Relaxed crystal structures

RbSrF3 (R3c), relaxed in r2SCAN+rVV10:
{"group": "R3c", "cell": {"a": 6.611, "c": 15.823}, "sites": [["Rb", "6a", 0, 0, 0], ["Sr", "6a", 0, 0, 0.2389], ["F", "18b", 0.0904, 0.3461, 0.3149]]}
